Relaxed structures: Pnma SrTa2O6(101) on P21/c Ba2TiO4(001)

1 cell of SrTa2O6(101) on 2 of Ba2TiO4(001), with [010] along [010]; the film is strained by +0.4% and −1.3% in the plane and +0.6% along its normal. The learned potential PET-MAD placed the film on the substrate, for up to three pairs of terminations. DFT then relaxed up to 6 Å on each side of the interface, with the rest of the substrate held and the rest of the film rigid, and the same atoms of each slab alone.

The interface (32 Ba, 160 O, 16 Sr, 32 Ta and 16 Ti atoms), relaxed in r2SCAN+rVV10:
256
Lattice="0 7.6536 0 -12.191 0 0 0 0 56" pbc="T T F"
Ba -12.12 3.525 7.584
Ba -6.025 3.525 7.584
O -7.677 1.7 7.992
O -1.581 1.7 7.992
O -10.683 1.336 8.104
O -4.588 1.336 8.104
O -9.591 3.996 8.603
O -3.496 3.996 8.603
Ti -9.234 2.198 8.724
Ti -3.138 2.198 8.724
O -6.742 5.918 8.669
O -0.647 5.918 8.669
Ba -9.338 6.546 8.795
Ba -3.242 6.546 8.795
Ba -6.311 1.068 10.261
Ba -0.216 1.068 10.261
O -12.187 3.618 10.266
O -6.091 3.618 10.266
O -9.06 1.499 10.421
O -2.964 1.499 10.421
Ti -6.415 5.392 10.352
Ti -0.319 5.392 10.352
O -11.006 6.275 10.92
O -4.91 6.275 10.92
O -7.853 5.856 11.382
O -1.757 5.856 11.382
Ba -9.692 3.822 11.647
Ba -3.596 3.822 11.647
Ba -9.459 0.004 12.72
Ba -3.363 0.004 12.72
O -11.251 2.032 12.842
O -5.156 2.032 12.842
O -8.1 2.486 13.346
O -2.005 2.486 13.346
Ti -6.568 1.687 13.933
Ti -0.472 1.687 13.933
Ba -6.735 5.032 14.007
Ba -0.639 5.032 14.007
O -10.148 5.209 14.028
O -4.052 5.209 14.028
O -6.846 7.57 14.089
O -0.75 7.57 14.089
O -9.563 0.083 15.51
O -3.468 0.083 15.51
O -6.261 2.444 15.571
O -0.166 2.444 15.571
Ba -9.674 2.622 15.592
Ba -3.579 2.622 15.592
Ti -9.841 5.966 15.666
Ti -3.746 5.966 15.666
O -8.309 5.168 16.253
O -2.213 5.168 16.253
O -11.253 5.622 16.758
O -5.158 5.622 16.758
Ba -6.951 7.65 16.879
Ba -0.855 7.65 16.879
Ba -6.724 3.823 17.959
Ba -0.628 3.823 17.959
O -8.517 1.795 18.081
O -2.421 1.795 18.081
O -11.461 1.341 18.586
O -5.365 1.341 18.586
Ti -9.928 2.139 19.172
Ti -3.833 2.139 19.172
Ba -10.095 6.448 19.246
Ba -4 6.448 19.246
O -10.206 3.91 19.329
O -4.111 3.91 19.329
O -7.413 6.271 19.267
O -1.317 6.271 19.267
O -6.828 3.744 20.749
O -0.733 3.744 20.749
Ba -6.939 1.205 20.831
Ba -0.844 1.205 20.831
O -9.622 1.383 20.811
O -3.527 1.383 20.811
Ti -7.106 5.514 20.905
Ti -1.011 5.514 20.905
O -11.67 6.312 21.492
O -5.574 6.312 21.492
O -8.518 5.859 21.997
O -2.423 5.859 21.997
Ba -10.311 3.83 22.119
Ba -4.216 3.83 22.119
Ba -4.005 0.042 23.136
Ba -10.167 0.02 23.375
O -2.446 2.298 23.508
O -5.675 2.216 23.557
O -11.709 2.414 23.726
O -8.666 2.376 23.688
Ba -1.009 5.057 24.311
O -0.641 7.56 24.324
Ti -1.013 1.662 24.448
Ba -7.186 5.112 24.37
Ti -7.18 1.724 24.493
O -4.5 5.311 24.649
O -7.265 7.596 24.581
O -10.621 5.261 24.906
O -3.34 0.128 25.65
Ba -3.941 2.737 25.821
O -1.193 2.374 26.117
O -7.208 2.503 26.144
Ba -10.187 2.696 26.11
Ti -3.822 6.151 26.133
O -10.088 0.112 26.215
O -2.288 5.274 26.513
Ti -10.09 6.016 26.47
O -8.398 5.409 26.59
O -4.991 6.004 27.585
Ba -0.923 0.101 27.663
O -4.838 1.448 27.702
Ba -7.199 0.134 27.791
O -11.248 5.463 27.948
Sr -7.148 3.922 28.174
O -11.592 2.257 28.273
Sr -1.307 3.862 28.352
O -3.97 3.822 28.889
O -8.789 2.198 29.16
O -8.722 5.54 29.27
O -2.29 1.682 29.374
Ta -4.324 1.937 29.405
O -2.3 6.021 29.396
O -10.614 0.004 29.454
Ta -4.312 5.752 29.492
Ta -10.625 1.921 29.821
Ta -10.548 5.728 29.836
O -6.178 2.35 29.859
O -6.149 5.335 29.919
O -4.566 7.62 29.873
O -10.8 3.876 30.308
O -7.521 0.039 30.491
Ta -7.698 1.955 31.032
O -1.561 3.843 30.977
Ta -7.68 5.837 31.037
O -12.142 6.112 31.028
O -12.143 1.569 31.107
Ta -1.835 1.924 31.333
Ta -1.8 5.776 31.336
O -3.828 2.169 31.41
O -7.891 3.867 31.429
O -3.837 5.445 31.381
O -9.522 1.683 31.635
O -9.548 6.044 31.622
O -2.136 0.005 31.747
Sr -4.601 0.026 32.55
O -6.721 1.56 32.609
O -6.694 6.166 32.622
Sr -10.949 0.039 32.924
Sr -10.03 3.851 32.918
O -1.896 2.314 33.295
Sr -4.067 3.835 33.324
O -1.899 5.386 33.291
O -6.486 3.854 34.117
O -11.367 2.193 34.256
O -11.373 5.512 34.258
O -4.79 1.676 34.501
Ta -6.867 2.004 34.545
O -4.785 6.017 34.504
O -0.848 0.025 34.568
Ta -6.876 5.776 34.553
O -8.733 2.322 34.706
O -8.734 5.381 34.697
O -7.084 0.026 34.863
Ta -0.984 1.974 34.94
Ta -0.988 5.748 34.943
O -10.068 0.027 35.443
O -1.109 3.851 35.498
Ta -10.208 1.912 36.001
Ta -10.206 5.794 35.996
O -4.099 3.848 36.072
O -2.452 1.552 36.233
O -2.45 6.146 36.246
Ta -4.323 1.865 36.389
O -6.391 2.194 36.436
O -10.339 3.852 36.37
O -6.398 5.51 36.435
Ta -4.313 5.746 36.381
O -12.009 1.682 36.685
O -12.003 6.019 36.689
O -4.695 0.02 36.823
Sr -7.132 0.024 37.602
O -9.244 1.564 37.615
O -9.231 6.129 37.608
Sr -1.218 0.031 37.992
Sr -0.292 3.85 37.976
O -4.454 2.311 38.349
Sr -6.568 3.848 38.359
O -4.468 5.398 38.358
O -9 3.854 39.143
O -1.69 2.193 39.282
O -1.696 5.512 39.284
O -7.304 1.676 39.527
O -7.299 6.017 39.53
O -3.361 0.025 39.594
Ta -9.38 2.004 39.571
Ta -9.389 5.776 39.579
O -11.247 2.322 39.732
O -11.248 5.381 39.723
O -9.597 0.026 39.889
Ta -3.498 1.974 39.966
Ta -3.501 5.748 39.968
O -0.39 0.027 40.469
O -3.623 3.851 40.524
Ta -0.53 1.912 41.027
Ta -0.529 5.794 41.022
O -6.612 3.848 41.098
O -4.965 1.552 41.259
O -4.964 6.146 41.272
Ta -6.837 1.865 41.414
O -0.661 3.852 41.396
Ta -6.826 5.746 41.407
O -8.905 2.194 41.462
O -8.912 5.51 41.46
O -2.332 1.682 41.711
O -2.326 6.019 41.714
O -7.209 0.02 41.849
O -11.747 1.584 42.63
Sr -9.652 7.649 42.647
O -11.793 6.104 42.656
Sr -2.809 3.912 43.002
Sr -3.767 7.635 42.983
O -6.888 5.375 43.335
O -7.042 2.265 43.376
Sr -9.054 3.922 43.371
O -11.552 3.85 44.202
O -4.247 2.132 44.304
O -4.096 5.537 44.362
O -9.815 1.742 44.492
Ta -12.066 1.977 44.547
O -5.841 0.008 44.594
O -9.831 5.986 44.592
O -1.692 2.32 44.651
Ta -11.769 5.727 44.679
O -12.091 0.058 44.847
Ta -6.197 1.837 45.035
Ta -5.908 5.606 45.001
O -1.501 5.529 45.093
O -6.126 3.777 45.422
Ta -3.322 1.973 45.955
O -7.557 6.118 46.005
O -2.584 0.274 46.224
O -7.629 1.495 46.275
Ta -9.566 1.879 46.31
O -11.552 2.139 46.438
Ta -2.947 5.661 46.433
O -9.243 3.76 46.621
O -11.318 5.628 46.603
O -4.995 1.582 46.742
O -2.99 3.703 46.663
Ta -9.303 5.726 46.767
O -4.847 6.036 46.768
O -9.831 0.186 47.106
Sr -0.267 7.593 47.368
Sr -6.613 7.366 47.793
O -2.06 6.022 47.936
O -8.61 5.936 48.413

The strained slab of Pnma SrTa2O6(101) alone (96 O, 16 Sr and 32 Ta atoms), relaxed in r2SCAN+rVV10:
144
Lattice="0 7.6536 0 -12.191 0 0 0 0 34.56" pbc="T T F"
O -5.092 2.095 6.835
O -11.648 2.193 7.327
Sr -7.119 3.552 7.465
Sr -1.261 3.767 7.874
O -3.87 4.011 8.15
Ta -4.402 1.906 8.484
O -8.857 2.208 8.503
O -8.709 5.411 8.528
O -10.702 7.535 8.599
O -4.461 7.592 8.645
O -2.386 1.798 8.656
Ta -10.761 1.84 8.833
O -2.152 5.97 8.82
Ta -4.13 5.711 8.945
O -6.068 5.32 8.992
O -11.104 4.09 9.056
O -6.147 2.305 9.241
Ta -10.382 5.803 9.318
O -7.55 7.612 9.837
O -0.009 1.69 10.175
Ta -7.502 5.684 10.222
Ta -7.792 1.798 10.267
O -1.602 3.883 10.392
Ta -1.936 1.912 10.58
O -12.008 6.14 10.618
O -3.873 2.167 10.663
O -7.844 3.835 10.669
Ta -1.639 5.811 10.713
O -3.883 5.568 10.761
O -9.6 1.714 10.905
O -9.444 5.97 10.957
O -2.139 0.027 11.061
Sr -4.643 0.099 11.899
O -6.812 1.546 11.927
O -6.645 6.091 11.879
Sr -10.887 0.087 12.273
Sr -9.936 3.817 12.287
O -1.907 2.289 12.601
Sr -4.054 3.833 12.618
O -1.949 5.403 12.631
O -6.483 3.86 13.415
O -11.364 2.198 13.553
O -11.37 5.518 13.555
O -4.787 1.681 13.798
Ta -6.864 2.009 13.843
O -4.782 6.022 13.802
O -0.845 0.03 13.865
Ta -6.873 5.781 13.851
O -8.73 2.327 14.003
O -8.731 5.386 13.995
O -7.081 0.031 14.16
Ta -0.981 1.979 14.237
Ta -0.985 5.753 14.24
O -10.065 0.032 14.741
O -1.106 3.856 14.795
Ta -10.205 1.917 15.299
Ta -10.203 5.799 15.294
O -4.096 3.853 15.369
O -2.449 1.557 15.53
O -2.447 6.151 15.544
Ta -4.32 1.87 15.686
O -6.388 2.199 15.734
O -10.336 3.857 15.668
O -6.395 5.515 15.732
Ta -4.31 5.751 15.679
O -12.006 1.687 15.982
O -12 6.024 15.986
O -4.692 0.025 16.12
Sr -7.129 0.029 16.899
O -9.241 1.569 16.912
O -9.228 6.134 16.905
Sr -1.215 0.036 17.289
Sr -0.289 3.855 17.273
O -4.451 2.316 17.646
Sr -6.565 3.853 17.656
O -4.465 5.403 17.655
O -8.997 3.86 18.441
O -1.687 2.198 18.579
O -1.693 5.518 18.581
O -7.301 1.681 18.824
O -7.296 6.022 18.828
O -3.358 0.03 18.891
Ta -9.377 2.009 18.869
Ta -9.386 5.781 18.876
O -11.244 2.327 19.029
O -11.245 5.386 19.02
O -9.594 0.031 19.186
Ta -3.495 1.979 19.263
Ta -3.498 5.753 19.266
O -0.387 0.032 19.767
O -3.62 3.856 19.821
Ta -0.527 1.917 20.324
Ta -0.526 5.799 20.319
O -6.609 3.853 20.395
O -4.963 1.557 20.556
O -4.961 6.151 20.57
Ta -6.834 1.87 20.712
O -0.658 3.857 20.693
Ta -6.823 5.751 20.704
O -8.902 2.199 20.759
O -8.909 5.515 20.758
O -2.329 1.687 21.008
O -2.323 6.024 21.012
O -7.206 0.025 21.146
Sr -9.649 0.001 21.944
O -11.744 1.589 21.927
O -11.79 6.109 21.954
Sr -2.806 3.918 22.3
Sr -3.764 7.64 22.28
O -6.885 5.38 22.632
O -7.039 2.271 22.674
Sr -9.051 3.927 22.669
O -11.549 3.855 23.499
O -4.244 2.137 23.601
O -4.093 5.542 23.659
O -9.812 1.747 23.789
Ta -12.063 1.982 23.845
O -5.838 0.013 23.891
O -1.689 2.325 23.949
O -9.828 5.991 23.89
Ta -11.766 5.732 23.977
O -12.088 0.064 24.144
Ta -6.194 1.842 24.333
Ta -5.905 5.612 24.298
O -1.498 5.534 24.391
O -6.123 3.782 24.72
Ta -3.319 1.978 25.253
O -7.554 6.123 25.303
O -2.581 0.279 25.521
O -7.626 1.5 25.572
Ta -9.563 1.884 25.607
O -11.549 2.144 25.735
Ta -2.944 5.666 25.73
O -9.24 3.765 25.918
O -11.315 5.634 25.9
O -4.992 1.587 26.039
O -2.987 3.708 25.96
Ta -9.3 5.731 26.064
O -4.844 6.041 26.065
O -9.828 0.191 26.404
Sr -0.264 7.598 26.665
Sr -6.61 7.371 27.09
O -2.057 6.027 27.234
O -8.607 5.941 27.71

The interface (32 Ba, 160 O, 16 Sr, 32 Ta and 16 Ti atoms), relaxed in r2SCAN+rVV10:
256
Lattice="0 7.6536 0 -12.191 0 0 0 0 53.76" pbc="T T F"
Ba -12.12 3.525 6.797
Ba -6.025 3.525 6.797
O -7.677 1.7 7.204
O -1.581 1.7 7.204
O -10.683 1.336 7.316
O -4.588 1.336 7.316
O -9.591 3.996 7.815
O -3.496 3.996 7.815
Ti -9.234 2.198 7.937
Ti -3.138 2.198 7.937
O -6.742 5.918 7.881
O -0.647 5.918 7.881
Ba -9.338 6.546 8.007
Ba -3.242 6.546 8.007
Ba -6.311 1.068 9.473
Ba -0.216 1.068 9.473
O -12.187 3.618 9.478
O -6.091 3.618 9.478
O -9.06 1.499 9.634
O -2.964 1.499 9.634
Ti -6.415 5.392 9.564
Ti -0.319 5.392 9.564
O -11.006 6.275 10.132
O -4.91 6.275 10.132
O -7.853 5.856 10.595
O -1.757 5.856 10.595
Ba -9.692 3.822 10.86
Ba -3.596 3.822 10.86
Ba -9.459 0.004 11.932
Ba -3.363 0.004 11.932
O -11.251 2.032 12.054
O -5.156 2.032 12.054
O -8.1 2.486 12.559
O -2.005 2.486 12.559
Ti -6.568 1.687 13.146
Ti -0.472 1.687 13.146
Ba -6.735 5.032 13.22
Ba -0.639 5.032 13.22
O -10.148 5.209 13.241
O -4.052 5.209 13.241
O -6.846 7.57 13.302
O -0.75 7.57 13.302
O -9.563 0.083 14.723
O -3.468 0.083 14.723
O -6.261 2.444 14.784
O -0.166 2.444 14.784
Ba -9.674 2.622 14.805
Ba -3.579 2.622 14.805
Ti -9.841 5.966 14.879
Ti -3.746 5.966 14.879
O -8.309 5.168 15.465
O -2.213 5.168 15.465
O -11.253 5.622 15.97
O -5.158 5.622 15.97
Ba -6.951 7.65 16.092
Ba -0.855 7.65 16.092
Ba -6.724 3.823 17.172
Ba -0.628 3.823 17.172
O -8.517 1.795 17.293
O -2.421 1.795 17.293
O -11.461 1.341 17.798
O -5.365 1.341 17.798
Ti -9.928 2.139 18.385
Ti -3.833 2.139 18.385
O -10.206 3.91 18.541
O -4.111 3.91 18.541
O -7.413 6.271 18.48
O -1.317 6.271 18.48
Ba -10.095 6.448 18.459
Ba -4 6.448 18.459
Ba -6.939 1.205 20.044
Ba -0.844 1.205 20.044
O -9.622 1.383 20.023
O -3.527 1.383 20.023
O -6.828 3.744 19.962
O -0.733 3.744 19.962
Ti -7.106 5.514 20.118
Ti -1.011 5.514 20.118
O -11.67 6.312 20.704
O -5.574 6.312 20.704
O -8.518 5.859 21.209
O -2.423 5.859 21.209
Ba -10.311 3.83 21.331
Ba -4.216 3.83 21.331
Ba -10.029 0.025 22.391
Ba -4.033 0.013 22.499
O -11.849 2.06 22.776
O -5.769 2.251 22.84
O -8.727 2.526 23.041
O -2.592 2.42 23.109
O -7.369 7.554 23.409
Ba -1.222 5.012 23.488
Ba -7.118 5.034 23.601
O -4.419 5.352 23.578
Ti -7.265 1.65 23.704
Ti -1.118 1.616 23.812
O -10.731 5.337 23.82
O -1.497 7.525 23.926
O -9.958 0.248 25.142
Ba -10.368 2.764 25.137
Ba -4.318 2.529 25.233
Ti -4.193 5.703 25.373
Ti -10.209 6.155 25.366
O -7.119 2.091 25.473
O -0.805 2.249 25.502
O -2.528 4.89 25.522
O -4.319 7.514 25.519
O -8.671 5.311 25.781
O -5.722 4.877 25.898
O -11.424 5.783 26.726
Ba -6.976 7.45 26.887
Ba -1.77 7.527 26.886
Sr -7.479 3.788 27.306
Sr -1.527 3.766 27.493
O -3.39 2.099 27.69
O -3.503 5.477 27.745
O -11.129 3.578 28.117
O -6.251 2.007 28.487
O -6.305 5.454 28.608
Ta -10.881 5.613 28.636
O -10.676 7.583 28.694
O -0.653 1.592 28.811
O -8.936 2.118 28.824
O -0.78 5.835 28.786
O -9.022 5.331 28.87
Ta -10.818 1.855 28.954
O -4.57 7.578 29.057
Ta -4.462 1.852 29.18
Ta -4.477 5.624 29.261
O -7.696 7.548 29.706
O -4.38 3.724 29.815
Ta -7.461 1.758 30.241
Ta -7.499 5.678 30.264
O -1.296 3.705 30.419
O -7.452 3.716 30.508
O -3.022 1.46 30.612
O -11.237 5.393 30.553
O -3.014 5.979 30.638
Ta -1.207 1.78 30.693
Ta -1.152 5.662 30.674
O -11.126 2.048 30.751
O -5.726 1.584 30.988
O -5.777 5.886 31.067
O -0.718 7.554 31.058
O -8.432 1.445 31.869
O -8.482 5.984 31.894
Sr -10.518 7.498 31.934
Sr -5.183 3.719 32.241
Sr -4.324 7.545 32.261
O -0.941 2.152 32.635
Sr -11.05 3.742 32.627
O -0.919 5.284 32.648
O -8.642 3.711 33.409
O -3.755 2.053 33.549
O -3.761 5.372 33.547
O -10.344 1.548 33.796
Ta -8.253 1.789 33.845
Ta -8.262 5.561 33.837
O -10.338 5.889 33.792
O -2.09 7.54 33.859
O -6.394 2.184 33.988
O -6.395 5.243 33.997
Ta -1.95 1.817 34.234
Ta -1.954 5.591 34.231
O -8.045 7.539 34.154
O -5.061 7.538 34.735
O -1.829 3.714 34.789
Ta -4.922 1.771 35.287
Ta -4.921 5.653 35.292
O -11.03 3.717 35.363
O -0.487 1.419 35.538
O -0.486 6.013 35.524
Ta -10.816 1.819 35.673
O -8.731 2.055 35.726
O -4.79 3.713 35.662
O -8.737 5.371 35.727
Ta -10.805 5.7 35.68
O -3.125 1.546 35.98
O -3.119 5.883 35.976
O -10.433 7.545 36.114
O -5.898 1.436 36.899
O -5.884 6.001 36.906
Sr -7.997 7.541 36.893
Sr -2.645 3.715 37.267
Sr -1.719 7.534 37.283
O -10.661 2.167 37.649
Sr -8.561 3.717 37.65
O -10.674 5.254 37.64
O -6.129 3.711 38.434
O -1.242 2.053 38.575
O -1.248 5.372 38.573
O -7.83 1.548 38.822
O -7.825 5.889 38.818
Ta -5.739 1.789 38.87
Ta -5.748 5.561 38.862
O -11.767 7.54 38.885
O -3.881 2.184 39.014
O -3.882 5.243 39.023
O -5.531 7.539 39.18
Ta -11.627 1.817 39.26
Ta -11.631 5.591 39.257
O -11.506 3.714 39.815
O -2.547 7.538 39.76
Ta -2.409 1.771 40.313
Ta -2.407 5.653 40.318
O -8.516 3.717 40.389
O -10.165 1.419 40.563
O -10.163 6.013 40.55
Ta -8.302 1.819 40.698
O -2.276 3.713 40.687
Ta -8.292 5.7 40.706
O -6.217 2.055 40.752
O -6.224 5.371 40.753
O -0.612 1.546 41.006
O -0.606 5.883 41.002
O -7.92 7.545 41.14
O -3.43 1.468 41.916
O -3.432 5.957 41.917
Sr -5.503 7.543 41.888
Sr -0.016 3.71 42.358
Sr -11.397 7.539 42.358
O -8.085 2.109 42.649
Sr -6.102 3.717 42.586
O -8.09 5.311 42.645
O -10.76 2.02 43.514
O -3.677 3.712 43.518
O -10.762 5.402 43.51
O -5.446 1.582 43.855
Ta -3.137 1.843 43.854
O -1.327 2.087 43.945
O -1.326 5.335 43.942
Ta -3.136 5.581 43.854
O -5.447 5.854 43.855
O -3.127 7.539 44.1
O -8.999 7.537 44.157
Ta -9.078 1.873 44.307
Ta -9.079 5.556 44.301
O -8.714 3.712 44.722
O -12.169 7.537 44.781
O -12.014 3.711 45.379
Ta -12.049 1.78 45.454
Ta -12.05 5.644 45.452
Ta -5.667 1.765 45.66
O -3.667 1.932 45.74
O -3.666 5.487 45.737
Ta -5.667 5.675 45.659
O -7.527 1.493 45.791
O -7.529 5.925 45.787
O -5.786 3.713 45.921
O -10.215 1.587 46.025
O -10.217 5.834 46.023
O -5.361 7.538 46.427
Sr -2.595 7.538 46.725
O -0.829 1.478 46.925
O -0.834 5.941 46.923
Sr -8.9 7.536 46.962

The strained slab of Pnma SrTa2O6(101) alone (96 O, 16 Sr and 32 Ta atoms), relaxed in r2SCAN+rVV10:
144
Lattice="0 7.6536 0 -12.191 0 0 0 0 33.6" pbc="T T F"
Sr -7.66 3.722 7.12
O -3.526 2.126 7.155
O -3.525 5.317 7.156
Sr -1.758 3.721 7.337
O -11.178 3.721 7.629
O -6.332 2.03 8.049
O -6.331 5.414 8.05
O -10.762 7.548 8.118
O -0.692 1.673 8.328
O -9.026 2.12 8.328
O -9.025 5.324 8.328
O -0.691 5.77 8.327
Ta -10.891 1.848 8.406
Ta -10.89 5.593 8.405
Ta -4.502 1.829 8.627
Ta -4.501 5.614 8.628
O -4.544 7.548 8.678
O -4.367 3.721 9.305
O -7.818 7.548 9.327
Ta -7.475 1.735 9.769
Ta -7.474 5.707 9.771
O -7.534 3.722 9.93
O -1.252 3.721 9.96
O -3.031 1.513 10.129
O -3.031 5.93 10.129
Ta -1.222 1.765 10.216
O -11.117 2.022 10.211
O -11.116 5.418 10.21
Ta -1.222 5.679 10.214
O -5.784 1.585 10.553
O -5.782 5.856 10.555
O -0.699 7.548 10.557
O -8.47 1.488 11.418
O -8.463 5.958 11.421
Sr -10.469 7.546 11.505
Sr -5.147 3.718 11.725
Sr -4.349 7.546 11.735
O -0.93 2.145 12.154
Sr -11.038 3.72 12.178
O -0.93 5.296 12.151
O -8.636 3.716 12.935
O -3.749 2.059 13.075
O -3.755 5.378 13.073
O -10.337 1.554 13.322
O -10.332 5.895 13.318
Ta -8.247 1.795 13.371
Ta -8.255 5.567 13.363
O -2.083 7.546 13.385
O -6.388 2.19 13.515
O -6.389 5.249 13.523
O -8.038 7.545 13.68
Ta -1.943 1.823 13.76
Ta -1.947 5.597 13.757
O -1.822 3.72 14.315
O -5.055 7.544 14.261
Ta -4.916 1.777 14.814
Ta -4.914 5.659 14.819
O -11.023 3.723 14.89
O -0.481 1.425 15.064
O -0.479 6.019 15.051
Ta -10.809 1.825 15.199
O -4.784 3.719 15.188
Ta -10.799 5.706 15.206
O -8.724 2.061 15.252
O -8.731 5.377 15.254
O -3.119 1.552 15.506
O -3.113 5.889 15.502
O -10.427 7.551 15.64
O -5.892 1.442 16.425
O -5.878 6.007 16.432
Sr -7.991 7.547 16.419
Sr -2.639 3.721 16.794
Sr -1.713 7.54 16.809
O -10.655 2.173 17.175
Sr -8.554 3.723 17.176
O -10.668 5.26 17.166
O -6.122 3.716 17.961
O -1.235 2.059 18.101
O -1.241 5.378 18.099
O -7.824 1.554 18.348
O -7.819 5.895 18.344
Ta -5.733 1.795 18.397
Ta -5.742 5.567 18.389
O -11.761 7.546 18.411
O -3.874 2.19 18.541
O -3.875 5.249 18.549
O -5.525 7.545 18.706
Ta -11.621 1.823 18.786
Ta -11.625 5.597 18.783
O -11.5 3.72 19.341
O -2.541 7.544 19.287
Ta -2.402 1.777 19.84
Ta -2.401 5.659 19.845
O -8.51 3.723 19.915
O -10.158 1.425 20.09
O -10.157 6.019 20.076
Ta -8.296 1.825 20.225
O -2.27 3.719 20.214
Ta -8.285 5.706 20.232
O -6.211 2.061 20.278
O -6.217 5.377 20.28
O -0.605 1.552 20.532
O -0.599 5.889 20.528
O -7.913 7.551 20.666
O -3.423 1.474 21.443
O -3.426 5.963 21.443
Sr -5.497 7.549 21.415
Sr -0.009 3.716 21.884
Sr -11.391 7.545 21.884
Sr -6.095 3.723 22.112
O -8.078 2.115 22.176
O -8.083 5.317 22.171
O -10.754 2.026 23.04
O -3.67 3.718 23.044
O -10.755 5.408 23.036
O -5.439 1.588 23.381
Ta -3.131 1.849 23.38
Ta -3.13 5.587 23.38
O -5.44 5.86 23.381
O -1.321 2.093 23.471
O -1.32 5.341 23.469
O -3.121 7.545 23.626
O -8.993 7.543 23.683
Ta -9.072 1.879 23.833
Ta -9.073 5.562 23.827
O -8.707 3.718 24.249
O -12.163 7.543 24.307
O -12.007 3.717 24.906
Ta -12.042 1.786 24.98
Ta -12.044 5.65 24.978
Ta -5.66 1.771 25.186
Ta -5.66 5.681 25.186
O -7.52 1.499 25.317
O -3.66 1.938 25.266
O -3.66 5.493 25.264
O -7.523 5.931 25.314
O -5.78 3.72 25.447
O -10.21 5.84 25.549
O -10.209 1.593 25.551
O -5.355 7.544 25.953
Sr -2.588 7.544 26.251
O -0.827 5.947 26.449
O -0.822 1.484 26.452
Sr -8.893 7.542 26.488
